Relaxed surfaces of Ni2SnSb (P-6m2)

Miller indices refer to the conventional cell with roughly a = 3.9 Å, c = 5.0 Å. A slab's termination, or an adsorbate's site, needn't be the most stable one. Unless it was free, the lattice is the bulk crystal's, which may come from another functional.

A (10-10) slab (6 Ni, 3 Sb and 3 Sn atoms), relaxed in RPBE with the first 4 atoms held:
12
Lattice="4.0144 0 0 0 5.1543 0 0 0 23.5509" pbc="T T F"
Sb 2.007 2.577 10.617
Ni 0 1.303 11.775
Ni 0 3.851 11.775
Sn 2.007 0 12.934
Sb 0 2.577 7.247
Ni 2.007 1.316 8.364
Ni 2.007 3.839 8.364
Sn 0 0 9.39
Sb 0 2.577 14.169
Ni 2.007 1.283 15.182
Ni 2.007 3.871 15.182
Sn 0 0 16.314

A (10-10) slab with H added as an adsorbate (1 H, 12 Ni, 6 Sb and 6 Sn atoms), relaxed in RPBE with the first 16 atoms held:
25
Lattice="4.0144 5.1543 0 -4.0144 5.1543 0 0 0 23.5509" pbc="T T F"
Sn 0 0 5.987
Sn 0 5.154 5.987
Ni -2.007 3.871 7.119
Ni 2.007 3.871 7.119
Ni -2.007 6.438 7.119
Ni 2.007 6.438 7.119
Sb 0 2.577 8.132
Sb 0 7.731 8.132
Sn -2.007 5.154 9.367
Sn 2.007 5.154 9.367
Ni 0 1.303 10.525
Ni 0 3.851 10.525
Ni 0 6.457 10.525
Ni 0 9.006 10.525
Sb -2.007 2.577 11.684
Sb 2.007 2.577 11.684
Sn 0.04 5.153 12.874
Sn 3.974 5.153 12.874
Ni 2.007 3.806 13.957
Ni -2.007 3.88 13.988
Ni -2.007 6.427 13.988
Ni 2.007 6.502 13.956
H -2.007 5.153 14.997
Sb 0 2.576 15.057
Sb 0 7.73 15.057

A (10-10) slab with H added as an adsorbate (1 H, 12 Ni, 6 Sb and 6 Sn atoms), relaxed in RPBE with the first 16 atoms held:
25
Lattice="4.0144 5.1543 0 -4.0144 5.1543 0 0 0 23.5509" pbc="T T F"
Sb 0 2.577 5.997
Sb 0 7.731 5.997
Ni -2.007 3.839 7.114
Ni 2.007 3.839 7.114
Ni -2.007 6.47 7.114
Ni 2.007 6.47 7.114
Sn 0 0 8.14
Sn 0 5.154 8.14
Sb -2.007 2.577 9.367
Sb 2.007 2.577 9.367
Ni 0 1.303 10.525
Ni 0 3.851 10.525
Ni 0 6.457 10.525
Ni 0 9.006 10.525
Sn -2.007 5.154 11.684
Sn 2.007 5.154 11.684
Sb -0.033 2.577 12.871
Sb 0.029 7.731 12.871
Ni -2.01 3.884 13.928
Ni 2.004 6.423 13.927
Ni 2.004 3.83 14.027
Ni -2.01 6.477 14.027
Sn -0.003 5.155 15.049
Sn 4.011 5.153 15.049
H 1.998 2.576 15.079
